Relaxed crystal structures

Lu2RuB6 (Pbam), relaxed in r2SCAN:
{"group": "Pbam", "cell": {"a": 9.003, "b": 11.36, "c": 3.571}, "sites": [["Lu", "4g", 0.0562, 0.1269, 0], ["Lu", "4g", 0.1796, 0.4142, 0], ["Ru", "4g", 0.1377, 0.6791, 0], ["B", "4h", 0.0186, 0.2871, 0.5], ["B", "4h", 0.0533, 0.5663, 0.5], ["B", "4h", 0.1072, 0.9704, 0.5], ["B", "4h", 0.131, 0.8157, 0.5], ["B", "4h", 0.2083, 0.2345, 0.5], ["B", "4h", 0.2489, 0.5795, 0.5]]}

Lu2Mn3Ru (P63/mmc), relaxed in r2SCAN:
{"group": "P6_3/mmc", "cell": {"a": 5.3, "c": 8.706}, "sites": [["Lu", "4f", "1/3", "2/3", 0.0638], ["Ru", "2a", 0, 0, 0], ["Mn", "6h", 0.8326, 0.6652, 0.25]]}

Lu2Co3Ru (P63/mmc), relaxed in r2SCAN:
{"group": "P6_3/mmc", "cell": {"a": 4.958, "c": 8.637}, "sites": [["Lu", "4f", "1/3", "2/3", 0.0654], ["Ru", "2a", 0, 0, 0], ["Co", "6h", 0.8309, 0.6618, 0.25]]}

Lu2Co3Ru (P63/mmc), no spin, relaxed in r2SCAN:
{"group": "P6_3/mmc", "cell": {"a": 4.948, "c": 8.307}, "sites": [["Lu", "4f", "1/3", "2/3", 0.0672], ["Ru", "2a", 0, 0, 0], ["Co", "6h", 0.8295, 0.659, 0.25]]}

Lu2Fe3Ru (P63/mmc), relaxed in r2SCAN:
{"group": "P6_3/mmc", "cell": {"a": 5.109, "c": 8.576}, "sites": [["Lu", "4f", "1/3", "2/3", 0.0636], ["Ru", "2a", 0, 0, 0], ["Fe", "6h", 0.8319, 0.6638, 0.25]]}

Lu2Fe3Ru (P63/mmc), relaxed in PBEsol:
{"group": "P6_3/mmc", "cell": {"a": 4.957, "c": 8.405}, "sites": [["Lu", "4f", "1/3", "2/3", 0.0663], ["Ru", "2a", 0, 0, 0], ["Fe", "6h", 0.8268, 0.6536, 0.25]]}

Lu2Co15Ru2 (R-3m), relaxed in r2SCAN:
{"group": "R-3m", "cell": {"a": 8.29, "c": 12.16}, "sites": [["Lu", "6c", 0, 0, 0.3454], ["Ru", "6c", 0, 0, 0.1013], ["Co", "9d", 0.5, 0, 0.5], ["Co", "18f", 0.2948, 0, 0], ["Co", "18h", 0.498, 0.502, 0.153]]}

Lu6Co19Ru4 (F-43m), relaxed in r2SCAN:
{"group": "F-43m", "cell": {"a": 11.779}, "sites": [["Lu", "24f", 0.2077, 0, 0], ["Co", "4b", 0.5, 0.5, 0.5], ["Co", "24g", -0.003, 0.25, 0.25], ["Co", "16e", 0.1753, 0.1753, 0.1753], ["Co", "16e", 0.8237, 0.8237, 0.8237], ["Ru", "16e", 0.3783, 0.3783, 0.3783], ["Co", "16e", 0.6244, 0.6244, 0.6244]]}

LuRu2Si2 (I4/mmm), relaxed in r2SCAN:
{"group": "I4/mmm", "cell": {"a": 4.142, "c": 9.394}, "sites": [["Lu", "2a", 0, 0, 0], ["Ru", "4d", 0, 0.5, 0.25], ["Si", "4e", 0, 0, 0.3693]]}

Lu2Co15Ru2 (R-3m), relaxed in PBEsol:
{"group": "R-3m", "cell": {"a": 8.188, "c": 12.006}, "sites": [["Lu", "6c", 0, 0, 0.347], ["Ru", "6c", 0, 0, 0.1001], ["Co", "9d", 0.5, 0, 0.5], ["Co", "18f", 0.296, 0, 0], ["Co", "18h", 0.4991, 0.5009, 0.1519]]}

Lu2Co15Ru2 (P63/mmc), relaxed in r2SCAN:
{"group": "P6_3/mmc", "cell": {"a": 8.278, "c": 8.134}, "sites": [["Lu", "2b", 0, 0, 0.25], ["Lu", "2d", "1/3", "2/3", 0.75], ["Ru", "4f", "1/3", "2/3", 0.0996], ["Co", "6g", 0.5, 0, 0], ["Co", "12j", 0.3275, 0.9615, 0.25], ["Co", "12k", 0.1634, 0.3268, 0.982]]}

Lu2Co15Ru2 (Cm), relaxed in r2SCAN:
{"group": "Cm", "cell": {"a": 9.394, "b": 8.387, "c": 6.226, "beta": 99.47}, "sites": [["Lu", "2a", 0.346, 0, 0.154], ["Lu", "2a", 0.6529, 0, 0.846], ["Co", "2a", 0.0043, 0, 0.0085], ["Co", "4b", 0.2461, 0.252, 0.4971], ["Co", "4b", -0.0008, 0.2822, 0.4961], ["Co", "2a", 0.0978, 0, 0.3998], ["Ru", "2a", 0.8999, 0, 0.5998], ["Co", "4b", 0.0951, 0.2497, 0.1548], ["Co", "4b", 0.9033, 0.2457, 0.8522], ["Co", "4b", 0.1467, 0.1468, 0.7948], ["Co", "4b", 0.851, 0.1457, 0.2022], ["Ru", "2a", 0.3549, 0, 0.6497], ["Co", "2a", 0.6483, 0, 0.3462]]}
